Relaxed surfaces of Tb2Mo2C3 (C2/m)

Miller indices refer to the conventional cell with roughly a = 11.8 Å, b = 3.3 Å, c = 5.7 Å, beta = 113.0°. A slab's termination, or an adsorbate's site, needn't be the most stable one. Unless it was free, the lattice is the bulk crystal's, which may come from another functional.

A (31-1) slab with H added as an adsorbate (9 C, 1 H, 6 Mo and 6 Tb atoms), relaxed in RPBE with the first 13 atoms held:
22
Lattice="6.6861 0 0 -2.1339 6.3567 0 0 0 21.1804" pbc="T T F"
Mo -0.059 6.034 6.735
C 1.653 4.941 6.842
C 4.569 6.297 6.801
C 2.895 1.464 6.891
Tb 0.617 2.445 6.866
Tb 3.851 3.81 6.85
Mo 4.746 0.396 7.298
Mo 2.84 1.697 9.037
C 0.856 2.087 9.34
C 3.699 3.614 9.313
Tb 1.43 4.637 9.347
Tb -1.852 5.895 9.333
C 4.699 0.561 9.368
Mo 5.556 2.472 9.658
Mo 3.67 3.782 11.395
C 5.504 2.705 11.81
C 4.533 5.571 11.794
Tb 4.466 0.342 11.851
Tb 1.072 1.685 11.854
C 1.714 4.17 11.85
Mo -0.334 4.569 11.964
H 0.229 6.262 12.834

A (31-1) slab with H added as an adsorbate (9 C, 1 H, 6 Mo and 6 Tb atoms), relaxed in RPBE with the first 13 atoms held:
22
Lattice="6.6861 0 0 -2.1339 6.3567 0 0 0 21.1804" pbc="T T F"
Mo -0.059 6.034 6.735
C 1.653 4.941 6.842
C 4.569 6.297 6.801
C 2.895 1.464 6.891
Tb 0.617 2.445 6.866
Tb 3.851 3.81 6.85
Mo 4.746 0.396 7.298
Mo 2.84 1.697 9.037
C 0.856 2.087 9.34
C 3.699 3.614 9.313
Tb 1.43 4.637 9.347
Tb -1.852 5.895 9.333
C 4.699 0.561 9.368
Mo 5.559 2.481 9.632
Mo 3.629 3.738 11.434
C 5.57 2.7 11.749
Tb 4.533 0.376 11.821
Tb 1.106 1.72 11.808
C 4.586 5.585 11.844
C 1.663 4.277 11.866
Mo -0.376 4.492 11.918
H 3.2 2.205 12.446

A (31-1) slab with N added as an adsorbate (9 C, 6 Mo, 1 N and 6 Tb atoms), relaxed in RPBE with the first 13 atoms held:
22
Lattice="6.6861 0 0 -2.1339 6.3567 0 0 0 21.1804" pbc="T T F"
Mo -0.059 6.034 6.735
C 1.653 4.941 6.842
C 4.569 6.297 6.801
C 2.895 1.464 6.891
Tb 0.617 2.445 6.866
Tb 3.851 3.81 6.85
Mo 4.746 0.396 7.298
Mo 2.84 1.697 9.037
C 0.856 2.087 9.34
C 3.699 3.614 9.313
Tb 1.43 4.637 9.347
Tb -1.852 5.895 9.333
C 4.699 0.561 9.368
Mo 5.544 2.424 9.684
Mo 3.694 3.778 11.402
C 5.474 2.654 11.736
C 4.51 5.517 11.731
C 1.728 4.16 11.817
Tb 1.099 1.718 11.905
Tb 4.468 0.31 11.955
Mo -0.243 4.836 12.178
N 2.388 0.031 12.963

A (31-1) slab (9 C, 6 Mo and 6 Tb atoms), relaxed in RPBE with the first 13 atoms held:
21
Lattice="6.6861 0 0 -2.1339 6.3567 0 0 0 21.1804" pbc="T T F"
Mo -0.059 6.034 6.735
C 1.653 4.941 6.842
C 4.569 6.297 6.801
C 2.895 1.464 6.891
Tb 0.617 2.445 6.866
Tb 3.851 3.81 6.85
Mo 4.746 0.396 7.298
Mo 2.84 1.697 9.037
C 0.856 2.087 9.34
C 3.699 3.614 9.313
Tb 1.43 4.637 9.347
Tb -1.852 5.895 9.333
C 4.699 0.561 9.368
Mo 5.558 2.478 9.641
Mo 3.653 3.78 11.382
Tb 4.546 0.364 11.829
Tb 1.094 1.731 11.814
C 5.503 2.71 11.787
C 4.611 5.59 11.838
C 1.697 4.232 11.884
Mo -0.362 4.498 11.94
